Relaxed structures: I23 Bi12SiO20(100) on F-43m GaN(100)

1 cell of Bi12SiO20(100) on 10 of GaN(100), with [001] along [02-1]; the film is strained by −0.1% and −0.1% in the plane and +0.2% along its normal. The learned potential PET-MAD placed the film on the substrate, for up to three pairs of terminations. DFT then relaxed up to 6 Å on each side of the interface, with the rest of the substrate held and the rest of the film rigid, and the same atoms of each slab alone.

The strained slab of I23 Bi12SiO20(100) alone (48 Bi, 80 O and 4 Si atoms), relaxed in r2SCAN+rVV10:
132
Lattice="-3.1795 9.5386 0 -9.5386 -3.1795 0 0 0 33.6" pbc="T T F"
Bi -5.116 2.112 6.952
O -3.369 0.966 7.272
O -3.723 3.796 7.269
Bi -6.96 -1.346 7.491
Bi -8.673 1.758 7.66
Bi -1.742 2.692 7.771
O -6.483 0.634 7.946
O -6.071 5.836 8.065
O -8.081 7.752 8.053
O -8.932 -0.244 8.174
O -10.762 1.821 8.208
Bi -2.647 -0.74 8.382
O -3.655 6.926 8.364
O -0.909 0.615 8.706
O -5.742 3.003 8.751
Bi -11.301 3.984 9.007
Bi -4.412 4.93 8.954
Bi -7.899 5.808 8.977
O -7.229 -2.323 9.313
O -8.52 2.562 9.548
O -2.442 2.781 9.804
O -3.533 0.266 10.078
Bi -9.144 -2.175 10.387
Bi -6.612 2.403 10.619
O -7.435 6.962 10.706
O -11.441 2.817 10.781
O -12.16 5.319 10.793
Si -3.001 1.627 10.85
O -6.596 4.452 10.919
Bi -5.581 -0.959 11.011
Bi -10.067 1.237 10.985
O -4.236 2.268 11.696
O -1.792 1.158 11.841
O -6.842 -2.266 12.166
O -8.785 2.523 12.164
Bi -11.126 4.481 12.628
Bi -3.934 4.803 12.558
Bi -7.701 5.318 12.626
Bi -5.354 8.176 12.557
O -4.31 -0.788 12.784
O -1.798 4.233 12.784
O -9.048 -0.416 13.28
O -6.595 0.685 13.28
O -5.957 6.193 13.36
O -3.334 6.789 13.361
O -11.922 6.155 13.849
O -6.901 3.649 13.851
Bi -4.668 1.025 14.012
Bi -1.436 2.418 14.01
Bi -7.382 -1.648 14.078
Bi -8.261 1.912 14.076
O -2.146 -0.579 14.494
O -3.961 4.02 14.495
O -10.029 3.707 14.889
O -8.797 6.102 14.89
O -5.052 -0.357 15.705
O -10.592 0.62 15.706
Bi -5.814 4.249 15.696
Bi -3.47 8.733 15.694
Si -9.412 4.903 15.843
O -9.743 -1.919 15.977
O -5.901 2.183 15.978
Bi -2.356 5.406 15.989
Bi -6.93 7.575 15.989
O -8.215 4.29 16.798
O -10.612 5.517 16.796
O -2.393 -0.665 17.184
O -3.714 4.11 17.185
Bi -7.114 -1.556 17.606
Bi -8.534 1.817 17.605
Bi -4.767 1.302 17.675
Bi -1.342 2.138 17.674
O -10.669 2.392 17.832
O -8.157 7.412 17.831
O -5.868 5.943 18.328
O -3.415 7.045 18.328
O -9.136 -0.166 18.408
O -6.513 0.43 18.409
O -0.542 0.469 18.899
O -5.563 2.975 18.897
Bi -11.027 4.205 19.06
Bi -4.202 4.711 19.125
Bi -7.795 5.598 19.058
Bi -5.082 8.271 19.124
O -7.14 -2.339 19.543
O -8.505 2.601 19.542
O -3.67 0.527 19.936
O -2.438 2.923 19.938
Bi -8.994 -2.11 20.744
Bi -6.65 2.374 20.742
O -11.411 2.823 20.753
O -7.412 6.979 20.754
Si -3.053 1.724 20.891
Bi -5.535 -0.953 21.036
Bi -10.109 1.216 21.036
O -6.564 4.44 21.025
O -12.26 5.363 21.025
O -1.866 1.05 21.83
O -4.243 2.397 21.828
O -6.864 -2.246 22.268
O -8.78 2.509 22.272
O -4.2 -0.584 22.709
O -1.906 4.029 22.706
Bi -11.062 4.511 22.685
Bi -3.927 4.604 22.667
Bi -7.761 5.287 22.688
Bi -5.362 8.378 22.662
O -9.046 -0.359 23.353
O -6.597 0.626 23.355
O -6.26 6.487 23.624
O -3.028 6.499 23.627
O -6.845 3.731 23.94
O -11.974 6.071 23.938
Bi -7.361 -1.558 24.23
Bi -8.284 1.812 24.232
Bi -4.758 1.038 24.296
Bi -1.347 2.405 24.291
O -2.2 -0.696 24.731
O -3.902 4.142 24.737
O -10.118 3.752 24.857
O -8.71 6.051 24.858
O -5.124 -0.745 25.387
O -10.52 1.006 25.383
Bi -2.411 5.633 25.556
Bi -6.879 7.346 25.557
Si -9.414 4.9 25.834
O -9.53 -1.658 25.869
O -6.121 1.925 25.873
Bi -6.139 3.946 25.948
Bi -3.148 9.037 25.947
O -8.207 4.191 26.648
O -10.621 5.603 26.656

The interface (48 Bi, 90 Ga, 90 N, 80 O and 4 Si atoms), relaxed in r2SCAN+rVV10:
312
Lattice="-3.1795 9.5386 0 -9.5386 -3.1795 0 0 0 53.76" pbc="T T F"
Ga -7.947 -1.59 6.622
Ga -11.127 1.589 6.622
Ga -4.768 1.589 6.622
Ga -7.947 4.769 6.622
Ga -4.768 7.948 6.622
N -9.617 -1.588 7.184
N -6.281 -1.588 7.19
N -9.461 1.591 7.19
N -6.438 1.592 7.184
N -3.102 1.591 7.19
N -9.617 4.771 7.184
N -6.281 4.771 7.19
N -3.258 4.771 7.184
N -6.438 7.951 7.184
N -3.102 7.95 7.19
Ga -9.537 0 8.316
Ga -6.36 0.003 8.316
Ga -3.178 0.001 8.316
Ga -0.001 0.003 8.316
Ga -9.539 3.183 8.316
Ga -6.358 3.18 8.316
Ga -3.18 3.183 8.316
Ga -9.537 6.36 8.316
Ga -6.36 6.362 8.316
Ga -3.178 6.359 8.316
N -7.949 0.005 9.445
N -4.769 -0.003 9.444
N -1.59 0.005 9.445
N -11.128 3.185 9.445
N -7.949 3.177 9.444
N -4.769 3.185 9.445
N -1.589 3.177 9.444
N -11.128 6.356 9.444
N -7.949 6.364 9.445
N -4.769 6.356 9.444
Ga -7.948 -1.589 10.566
Ga -4.769 -1.589 10.567
Ga -7.948 1.591 10.567
Ga -4.769 1.591 10.566
Ga -1.589 1.591 10.567
Ga -11.128 4.77 10.567
Ga -7.948 4.771 10.566
Ga -4.769 4.77 10.567
Ga -1.589 4.771 10.566
Ga -4.769 7.95 10.566
N -9.539 -1.59 11.685
N -6.359 -1.59 11.685
N -9.539 1.59 11.685
N -6.359 1.59 11.685
N -3.18 1.59 11.685
N -9.539 4.769 11.685
N -6.359 4.769 11.685
N -3.18 4.769 11.685
N -6.359 7.949 11.685
N -3.18 7.949 11.685
Ga -9.539 0 12.809
Ga -6.359 0 12.809
Ga -3.18 0 12.809
Ga 0 0 12.809
Ga -9.539 3.18 12.809
Ga -6.359 3.18 12.809
Ga -3.18 3.18 12.809
Ga -9.539 6.359 12.809
Ga -6.359 6.359 12.809
Ga -3.179 6.359 12.809
N -7.949 0 13.934
N -4.769 0 13.934
N -1.59 0 13.934
N -11.128 3.179 13.934
N -7.949 3.179 13.934
N -4.769 3.179 13.934
N -1.59 3.179 13.934
N -11.128 6.359 13.934
N -7.949 6.359 13.934
N -4.769 6.359 13.934
Ga -7.949 -1.59 15.058
Ga -4.769 -1.59 15.058
Ga -7.949 1.59 15.058
Ga -4.769 1.59 15.058
Ga -1.59 1.59 15.058
Ga -11.128 4.769 15.058
Ga -7.949 4.769 15.058
Ga -4.769 4.769 15.058
Ga -1.59 4.769 15.058
Ga -4.769 7.949 15.058
N -9.539 -1.59 16.182
N -6.359 -1.59 16.182
N -9.539 1.59 16.182
N -6.359 1.59 16.182
N -3.18 1.59 16.182
N -9.539 4.769 16.182
N -6.359 4.769 16.182
N -3.18 4.769 16.182
N -6.359 7.949 16.182
N -3.18 7.949 16.182
Ga -9.539 0 17.306
Ga -6.359 0 17.306
Ga -3.18 0 17.306
Ga 0 0 17.306
Ga -9.539 3.18 17.306
Ga -6.359 3.18 17.306
Ga -3.18 3.18 17.306
Ga -9.539 6.359 17.306
Ga -6.359 6.359 17.306
Ga -3.179 6.359 17.306
N -7.949 0 18.43
N -4.769 0 18.43
N -1.59 0 18.43
N -11.128 3.179 18.43
N -7.949 3.179 18.43
N -4.769 3.179 18.43
N -1.59 3.179 18.43
N -11.128 6.359 18.43
N -7.949 6.359 18.43
N -4.769 6.359 18.43
Ga -7.949 -1.59 19.554
Ga -4.769 -1.59 19.554
Ga -7.949 1.59 19.554
Ga -4.769 1.59 19.554
Ga -1.59 1.59 19.554
Ga -11.128 4.769 19.554
Ga -7.949 4.769 19.554
Ga -4.769 4.769 19.554
Ga -1.59 4.769 19.554
Ga -4.769 7.949 19.554
N -9.539 -1.586 20.674
N -6.352 -1.588 20.675
N -9.538 1.592 20.674
N -6.355 1.597 20.68
N -3.184 1.598 20.672
N -9.534 4.762 20.672
N -6.363 4.763 20.679
N -3.179 4.768 20.674
N -6.366 7.947 20.675
N -3.179 7.945 20.673
Ga -9.531 0.003 21.792
Ga -6.338 0.003 21.797
Ga -3.196 0.006 21.787
Ga 0 -0.001 21.79
Ga -9.534 3.178 21.796
Ga -6.358 3.181 21.809
Ga -3.183 3.183 21.796
Ga -9.522 6.354 21.787
Ga -6.379 6.356 21.797
Ga -3.185 6.357 21.792
N -7.934 0.003 22.887
N -4.758 0 22.947
N -1.612 0.023 22.875
N -11.122 3.165 22.926
N -7.96 3.185 22.939
N -4.755 3.178 22.942
N -1.595 3.196 22.925
N -11.106 6.334 22.875
N -7.96 6.361 22.947
N -4.782 6.356 22.887
Ga -7.899 -1.614 24
Ga -11.125 1.591 24.03
Ga -7.889 1.563 24.02
Ga -1.521 1.573 24.019
Ga -11.192 4.786 24.024
Ga -4.824 4.801 24.024
Ga -4.819 7.97 24
Ga -4.771 -1.589 24.12
Ga -4.772 1.58 24.07
Ga -7.947 4.781 24.07
N -9.47 -1.678 25.04
N -3.25 8.036 25.036
N -6.383 -1.564 25.189
N -6.357 1.539 25.166
N -9.499 1.58 25.212
N -3.098 1.647 25.249
N -6.359 4.826 25.164
N -3.213 4.784 25.227
N -6.337 7.92 25.19
N -9.615 4.708 25.258
Ga -9.432 -0.156 25.967
Ga -6.355 3.183 25.997
Ga -3.262 6.523 25.978
Ga -3.114 -0.053 26.086
Ga -9.596 6.411 26.091
Bi -9.612 3.122 26.88
Bi -3.077 3.225 26.869
O -5.14 2.804 27.425
O -7.545 3.586 27.439
O -2.351 6.602 27.537
O -10.291 -0.168 27.553
O -3.885 0.199 27.734
Bi -6.709 5.587 27.735
O -8.797 6.181 27.729
Bi -5.972 0.807 27.773
O -8.211 -2.601 28.638
O -4.471 8.968 28.61
O -8.157 0.341 29.231
O -4.489 6.046 29.191
Bi -9.723 -1.099 29.345
Bi -2.952 7.519 29.331
Bi -3.057 -0.897 29.574
Bi -9.615 7.285 29.57
O -5.503 0.98 29.876
O -7.142 5.433 29.864
O -10.564 2.904 30.466
O -2.038 3.499 30.456
O -2.672 0.58 31.041
Bi -7.334 0.981 31.128
Bi -5.309 5.403 31.087
O -9.953 5.813 31.055
Si -11.07 1.609 31.338
O -7.519 -1.103 31.427
Bi -3.929 2.227 31.385
Bi -8.696 4.16 31.369
O -5.104 7.485 31.404
O -9.814 1.073 32.285
O -2.781 5.309 32.295
O -5.322 0.844 32.596
O -7.279 5.539 32.595
Bi -0.654 1.693 33.024
Bi -11.952 4.679 33.025
Bi -6.425 -2.002 33.095
Bi -6.181 8.373 33.093
O -2.789 2.268 33.251
O -9.816 4.109 33.251
O -7.527 2.639 33.747
O -5.074 3.741 33.747
O -1.257 -0.29 33.828
O -11.351 6.665 33.828
O -7.222 -0.328 34.316
O -5.381 6.704 34.318
Bi -5.861 1.408 34.545
Bi -9.454 2.294 34.477
Bi -3.147 4.081 34.479
Bi -6.741 4.968 34.543
O -10.164 -0.703 34.961
O -2.44 7.075 34.962
O -4.097 -0.381 35.357
O -8.508 6.762 35.356
Bi -8.308 -0.929 36.161
O -3.532 2.699 36.172
O -9.071 3.675 36.173
Bi -4.294 7.304 36.163
Si -7.892 7.959 36.31
O -8.222 1.137 36.444
O -4.381 5.239 36.445
Bi -2.23 1.092 36.456
Bi -10.374 5.282 36.456
O -5.912 -0.966 37.263
O -6.694 7.346 37.265
O -0.872 2.391 37.651
O -11.732 3.986 37.652
Bi -5.593 1.5 38.073
Bi -9.36 2.014 38.141
Bi -3.246 4.357 38.143
Bi -7.013 4.873 38.072
O -3.457 0.929 38.298
O -9.148 5.447 38.299
O -8.254 -2.618 38.795
O -4.348 8.998 38.794
O -7.616 2.889 38.875
O -4.993 3.486 38.876
O -8.56 0.345 39.366
O -4.042 6.031 39.364
Bi -3.095 -0.885 39.525
Bi -9.507 7.26 39.527
Bi -9.92 -1.391 39.591
Bi -2.682 7.767 39.592
O -5.619 0.716 40.01
O -6.985 5.656 40.009
O -10.456 2.799 40.405
O -2.149 3.583 40.404
O -2.712 0.496 41.221
Bi -7.473 0.945 41.211
Bi -5.129 5.43 41.209
O -9.891 5.878 41.22
Si -11.071 1.6 41.358
O -7.56 -1.121 41.492
Bi -4.015 2.103 41.503
Bi -8.589 4.272 41.503
O -5.043 7.496 41.492
O -9.884 0.926 42.297
O -2.723 5.452 42.295
O -5.344 0.809 42.735
O -7.26 5.564 42.739
Bi -0.662 1.895 43.13
Bi -11.945 4.48 43.134
Bi -6.362 -1.972 43.152
O -2.68 2.472 43.176
O -9.924 3.905 43.173
Bi -6.241 8.343 43.154
O -7.525 2.697 43.82
O -5.076 3.681 43.822
O -1.56 0.004 44.091
O -11.046 6.375 44.094
O -7.274 -0.412 44.405
O -5.325 6.786 44.407
Bi -5.84 1.498 44.697
Bi -6.764 4.868 44.699
Bi -9.365 2.281 44.758
Bi -3.237 4.093 44.763
O -10.218 -0.82 45.198
O -11.92 4.018 45.204
O -4.01 -0.432 45.325
O -8.598 6.807 45.324
O -8.999 4.062 45.85
O -3.603 2.31 45.854
Bi -2.178 0.863 46.025
Bi -10.429 5.509 46.023
O -8.009 1.398 46.336
O -4.6 4.981 46.34
Si -7.894 7.955 46.301
Bi -7.987 -0.626 46.414
Bi -4.618 7.001 46.415
O -5.921 -0.88 47.123
O -6.687 7.247 47.115

The interface (48 Bi, 90 Ga, 90 N, 80 O and 4 Si atoms), relaxed in r2SCAN+rVV10:
312
Lattice="-3.1795 9.5386 0 -9.5386 -3.1795 0 0 0 53.76" pbc="T T F"
Ga -7.947 -1.59 6.777
Ga -11.127 1.589 6.777
Ga -4.768 1.589 6.777
Ga -7.947 4.769 6.777
Ga -4.768 7.948 6.777
N -9.617 -1.588 7.339
N -6.281 -1.588 7.345
N -9.461 1.591 7.345
N -6.438 1.592 7.339
N -3.102 1.591 7.345
N -9.617 4.771 7.339
N -6.281 4.771 7.345
N -3.258 4.771 7.339
N -6.438 7.951 7.339
N -3.102 7.95 7.345
Ga -9.537 0 8.471
Ga -6.36 0.003 8.471
Ga -3.178 0.001 8.471
Ga -0.001 0.003 8.471
Ga -9.539 3.183 8.471
Ga -6.358 3.18 8.471
Ga -3.18 3.183 8.471
Ga -9.537 6.36 8.471
Ga -6.36 6.362 8.471
Ga -3.178 6.359 8.471
N -7.949 0.005 9.601
N -4.769 -0.003 9.599
N -1.59 0.005 9.601
N -11.128 3.185 9.601
N -7.949 3.177 9.599
N -4.769 3.185 9.601
N -1.589 3.177 9.599
N -11.128 6.356 9.599
N -7.949 6.364 9.601
N -4.769 6.356 9.599
Ga -7.948 -1.589 10.721
Ga -4.769 -1.589 10.722
Ga -7.948 1.591 10.722
Ga -4.769 1.591 10.721
Ga -1.589 1.591 10.722
Ga -11.128 4.77 10.722
Ga -7.948 4.771 10.721
Ga -4.769 4.77 10.722
Ga -1.589 4.771 10.721
Ga -4.769 7.95 10.721
N -9.539 -1.59 11.84
N -6.359 -1.59 11.84
N -9.539 1.59 11.84
N -6.359 1.59 11.84
N -3.18 1.59 11.84
N -9.539 4.769 11.84
N -6.359 4.769 11.84
N -3.18 4.769 11.84
N -6.359 7.949 11.84
N -3.18 7.949 11.84
Ga -9.539 0 12.964
Ga -6.359 0 12.964
Ga -3.18 0 12.964
Ga 0 0 12.964
Ga -9.539 3.18 12.964
Ga -6.359 3.18 12.964
Ga -3.18 3.18 12.964
Ga -9.539 6.359 12.964
Ga -6.359 6.359 12.964
Ga -3.179 6.359 12.964
N -7.949 0 14.089
N -4.769 0 14.089
N -1.59 0 14.089
N -11.128 3.179 14.089
N -7.949 3.179 14.089
N -4.769 3.179 14.089
N -1.59 3.179 14.089
N -11.128 6.359 14.089
N -7.949 6.359 14.089
N -4.769 6.359 14.089
Ga -7.949 -1.59 15.213
Ga -4.769 -1.59 15.213
Ga -7.949 1.59 15.213
Ga -4.769 1.59 15.213
Ga -1.59 1.59 15.213
Ga -11.128 4.769 15.213
Ga -7.949 4.769 15.213
Ga -4.769 4.769 15.213
Ga -1.59 4.769 15.213
Ga -4.769 7.949 15.213
N -9.539 -1.59 16.337
N -6.359 -1.59 16.337
N -9.539 1.59 16.337
N -6.359 1.59 16.337
N -3.18 1.59 16.337
N -9.539 4.769 16.337
N -6.359 4.769 16.337
N -3.18 4.769 16.337
N -6.359 7.949 16.337
N -3.18 7.949 16.337
Ga -9.539 0 17.461
Ga -6.359 0 17.461
Ga -3.18 0 17.461
Ga 0 0 17.461
Ga -9.539 3.18 17.461
Ga -6.359 3.18 17.461
Ga -3.18 3.18 17.461
Ga -9.539 6.359 17.461
Ga -6.359 6.359 17.461
Ga -3.179 6.359 17.461
N -7.949 0 18.585
N -4.769 0 18.585
N -1.59 0 18.585
N -11.128 3.179 18.585
N -7.949 3.179 18.585
N -4.769 3.179 18.585
N -1.59 3.179 18.585
N -11.128 6.359 18.585
N -7.949 6.359 18.585
N -4.769 6.359 18.585
Ga -7.949 -1.59 19.709
Ga -4.769 -1.59 19.709
Ga -7.949 1.59 19.709
Ga -4.769 1.59 19.709
Ga -1.59 1.59 19.709
Ga -11.128 4.769 19.709
Ga -7.949 4.769 19.709
Ga -4.769 4.769 19.709
Ga -1.59 4.769 19.709
Ga -4.769 7.949 19.709
N -9.54 -1.575 20.833
N -6.359 -1.569 20.834
N -9.537 1.577 20.833
N -6.357 1.591 20.828
N -3.182 1.59 20.828
N -3.18 4.75 20.834
N -9.535 4.773 20.824
N -6.355 4.762 20.83
N -3.182 7.946 20.824
N -6.364 7.957 20.83
Ga -0.028 0.001 21.931
Ga -9.511 3.179 21.931
Ga -9.516 6.369 21.938
Ga -6.359 6.359 21.948
Ga -3.202 6.351 21.937
Ga -9.539 0.001 21.971
Ga -6.357 0.019 21.967
Ga -3.21 0.008 21.956
Ga -6.329 3.173 21.956
Ga -3.182 3.162 21.967
N -1.614 -0.004 23.045
N -11.12 3.165 23.009
N -7.925 3.186 23.046
N -11.136 6.375 23.009
N -7.939 0.041 23.123
N -4.792 0.036 23.117
N -4.746 3.145 23.117
N -1.599 3.141 23.123
N -4.774 6.347 23.056
N -7.944 6.373 23.057
Ga -7.974 -1.623 24.129
Ga -11.103 1.626 24.13
Ga -11.128 4.77 24.12
Ga -1.624 1.484 24.232
Ga -7.915 1.698 24.232
Ga -7.91 4.775 24.22
Ga -4.841 4.782 24.2
Ga -7.877 7.938 24.202
Ga -4.809 7.946 24.219
Ga -4.77 1.591 24.295
N -9.537 4.689 25.186
N -3.181 8.031 25.184
N -9.538 -1.707 25.345
N -6.365 -1.593 25.311
N -9.54 1.709 25.347
N -6.353 4.771 25.291
N -3.174 4.776 25.311
N -6.364 7.949 25.293
N -3.183 1.507 25.501
N -6.357 1.675 25.502
Ga -9.539 0.001 25.806
Ga -9.698 6.239 26.06
Ga -3.027 6.483 26.061
Ga -3.276 -0.24 26.513
Ga -6.26 3.424 26.513
Bi -6.696 -0.045 26.845
Bi -2.842 3.228 26.843
O -11.681 3.396 27.626
O -10.604 6.153 27.613
O -4.826 -0.205 27.67
O -4.712 3.383 27.669
O -2.326 -0.396 28.12
O -7.209 3.591 28.12
Si -11.134 4.775 28.286
Bi -0.772 0.909 28.688
Bi -8.765 2.288 28.683
O -9.951 4.222 29.237
O -12.3 5.329 29.256
O -7.129 0.984 29.457
O -2.407 2.215 29.454
Bi -8.02 5.549 29.895
Bi -4.7 7.191 29.895
Bi -4.09 0.025 29.996
Bi -5.455 3.172 29.999
O -6.006 5.114 30.504
O -6.717 7.623 30.505
O -8.938 -1.316 30.587
O -1.371 -0.119 30.582
O -10.136 1.333 30.587
O -8.17 3.321 30.583
O -5.881 -0.865 31.229
O -3.659 4.067 31.228
Bi -7.648 0.336 31.365
Bi -1.896 2.863 31.365
Bi -10.297 3.221 31.475
Bi -11.958 6.337 31.481
O -8.785 5.682 31.877
O -3.938 7.06 31.878
O -3.576 1.001 32.277
O -5.965 2.204 32.278
O -0.491 0.422 33.105
O -9.053 2.782 33.106
Bi -4.119 5.199 33.094
Bi -8.604 7.543 33.096
Si -4.769 1.603 33.243
O -7.49 -1.908 33.378
Bi -7.446 4.085 33.389
O -2.053 5.113 33.377
Bi -5.277 8.659 33.388
O -5.383 0.405 34.198
O -4.156 2.802 34.196
O -8.742 5.443 34.585
O -3.978 7.301 34.584
Bi -7.855 0.724 35.005
Bi -1.69 2.484 35.006
Bi -10.714 3.071 35.074
Bi -11.55 6.496 35.075
O -2.26 0.348 35.231
O -7.281 2.86 35.232
O -5.808 5.144 35.728
O -6.909 7.597 35.727
O -9.242 -1.296 35.809
O -9.839 1.327 35.808
O -2.845 5.451 36.299
O -9.877 7.292 36.297
Bi -4.075 -0.015 36.458
Bi -5.468 3.218 36.46
Bi -8.141 5.932 36.525
Bi -4.581 6.811 36.524
O -7.072 0.696 36.942
O -2.473 2.51 36.943
O -9.929 4.167 37.338
O -12.325 5.399 37.337
Bi -7.298 -1.16 38.142
Bi -2.245 4.364 38.144
O -2.694 -0.397 38.154
O -6.85 3.602 38.153
Si -11.128 4.782 38.291
O -5.232 -1.246 38.425
Bi -1.087 0.905 38.436
Bi -8.456 2.3 38.436
O -4.31 4.451 38.425
O -11.742 3.585 39.245
O -10.515 5.982 39.244
O -7.158 0.942 39.632
O -2.383 2.263 39.632
Bi -4.355 -0.108 40.122
Bi -5.191 3.316 40.123
Bi -8.049 5.663 40.053
Bi -4.676 7.083 40.052
O -8.619 3.527 40.279
O -4.101 9.219 40.28
O -8.987 -1.215 40.775
O -10.089 1.238 40.775
O -6.063 5.063 40.857
O -6.659 7.686 40.856
O -6.024 -0.908 41.347
O -3.518 4.112 41.345
Bi -10.434 3.165 41.506
Bi -11.827 6.397 41.508
Bi -7.761 0.452 41.572
Bi -1.782 2.752 41.573
O -8.874 5.707 41.95
O -3.849 7.039 41.948
O -3.523 1.165 42.516
O -6.019 2.054 42.518
O -0.476 0.457 43.177
O -9.07 2.755 43.182
Bi -4.119 5.279 43.175
Bi -8.608 7.467 43.178
O -7.516 -1.922 43.433
O -2.032 5.124 43.439
Si -4.773 1.606 43.468
Bi -7.433 3.991 43.479
Bi -5.294 8.765 43.482
O -5.127 0.341 44.477
O -4.417 2.861 44.487
O -8.746 5.404 44.582
O -3.984 7.35 44.586
Bi -10.808 2.907 45.202
Bi -11.471 6.677 45.201
O -2.297 0.325 45.315
O -7.265 2.901 45.317
Bi -7.751 0.736 45.433
Bi -1.826 2.488 45.452
O -5.881 5.202 45.782
O -6.846 7.543 45.786
O -9.321 -1.274 46.006
O -9.766 1.336 46.026
O -6.532 -2.068 46.139
O -3.016 5.283 46.148
Bi -4.205 0.055 46.512
Bi -5.367 3.152 46.516
Bi -8.143 6.047 46.453
Bi -4.593 6.703 46.455
O -6.3 1.094 46.945
O -3.268 2.11 46.963

The strained slab of I23 Bi12SiO20(100) alone (48 Bi, 80 O and 4 Si atoms), relaxed in r2SCAN+rVV10:
132
Lattice="-3.1795 9.5386 0 -9.5386 -3.1795 0 0 0 33.6" pbc="T T F"
O -9.836 4.255 7.076
O -2.885 8.5 7.076
O -2.776 -0.737 7.846
Bi -1.149 0.46 7.777
Bi -8.393 2.756 7.777
O -6.767 3.953 7.848
Si -11.13 4.787 7.89
Bi -7.51 -1.255 8.164
Bi -2.032 4.469 8.164
O -5.501 -1.513 8.305
O -4.042 4.727 8.304
O -11.621 3.531 8.866
O -10.64 6.043 8.867
O -7.204 0.827 8.982
O -2.339 2.387 8.982
Bi -4.295 -0.17 9.414
Bi -5.248 3.385 9.414
Bi -7.986 5.746 9.486
Bi -4.736 7.007 9.485
O -0.894 -0.22 9.782
O -8.649 3.434 9.783
O -8.582 -1.277 10.081
O -10.5 1.313 10.081
O -6.013 5.108 10.355
O -6.709 7.646 10.354
O -5.934 -0.709 10.992
Bi -7.589 0.584 11.049
Bi -1.953 2.631 11.049
Bi -10.452 3.225 11.034
O -3.609 3.923 10.992
Bi -11.811 6.349 11.035
O -8.836 5.721 11.44
O -3.887 7.033 11.439
O -3.526 1.054 11.877
O -6.016 2.161 11.877
O -0.492 0.427 12.684
O -9.054 2.788 12.685
Bi -4.12 5.204 12.673
Bi -8.605 7.549 12.675
Si -4.771 1.608 12.822
O -7.491 -1.903 12.957
Bi -7.448 4.09 12.968
O -2.054 5.118 12.956
Bi -5.278 8.664 12.967
O -5.384 0.411 13.777
O -4.157 2.807 13.775
O -8.744 5.448 14.164
O -3.98 7.306 14.163
Bi -7.857 0.729 14.583
Bi -1.691 2.489 14.585
Bi -10.716 3.076 14.653
Bi -11.552 6.501 14.655
O -2.262 0.353 14.81
O -7.283 2.865 14.811
O -5.809 5.149 15.307
O -6.911 7.603 15.306
O -9.244 -1.291 15.388
O -9.841 1.332 15.387
O -2.846 5.456 15.878
O -9.878 7.297 15.876
Bi -4.076 -0.01 16.037
Bi -5.47 3.223 16.039
Bi -8.143 5.937 16.104
Bi -4.583 6.816 16.103
O -7.073 0.701 16.521
O -2.475 2.515 16.522
O -9.931 4.172 16.917
O -12.327 5.404 16.916
Bi -7.3 -1.155 17.72
O -2.695 -0.392 17.733
O -6.851 3.607 17.732
Bi -2.246 4.369 17.723
Si -11.13 4.788 17.87
O -5.234 -1.241 18.004
Bi -1.089 0.91 18.015
Bi -8.458 2.305 18.015
O -4.312 4.456 18.004
O -11.743 3.59 18.825
O -10.516 5.987 18.823
O -7.159 0.947 19.211
O -2.385 2.269 19.211
Bi -8.05 5.668 19.632
Bi -4.677 7.088 19.631
Bi -4.356 -0.103 19.701
Bi -5.193 3.321 19.702
O -8.621 3.532 19.858
O -4.103 9.224 19.859
O -8.989 -1.21 20.354
O -10.091 1.243 20.354
O -6.064 5.068 20.436
O -6.661 7.691 20.435
O -6.026 -0.903 20.926
O -3.519 4.117 20.924
Bi -10.435 3.17 21.085
Bi -11.829 6.402 21.087
Bi -7.762 0.457 21.151
Bi -1.784 2.757 21.152
O -8.876 5.712 21.529
O -3.85 7.044 21.527
O -3.524 1.17 22.095
O -6.021 2.059 22.097
O -0.478 0.462 22.756
O -9.072 2.761 22.761
Bi -4.12 5.284 22.754
Bi -8.61 7.473 22.757
O -7.518 -1.917 23.012
Si -4.775 1.611 23.047
O -2.034 5.129 23.018
Bi -7.435 3.996 23.058
Bi -5.296 8.77 23.061
O -5.128 0.346 24.056
O -4.419 2.866 24.066
O -8.748 5.409 24.161
O -3.985 7.355 24.165
Bi -10.809 2.912 24.781
Bi -11.472 6.682 24.78
O -2.298 0.33 24.894
O -7.266 2.906 24.896
Bi -7.753 0.741 25.012
Bi -1.827 2.494 25.031
O -5.882 5.207 25.361
O -6.848 7.548 25.365
O -9.322 -1.269 25.585
O -9.767 1.341 25.604
O -6.534 -2.063 25.718
O -3.017 5.288 25.727
Bi -8.144 6.053 26.032
Bi -4.595 6.708 26.034
Bi -4.207 0.06 26.091
Bi -5.369 3.157 26.095
O -6.301 1.099 26.524
O -3.27 2.116 26.542
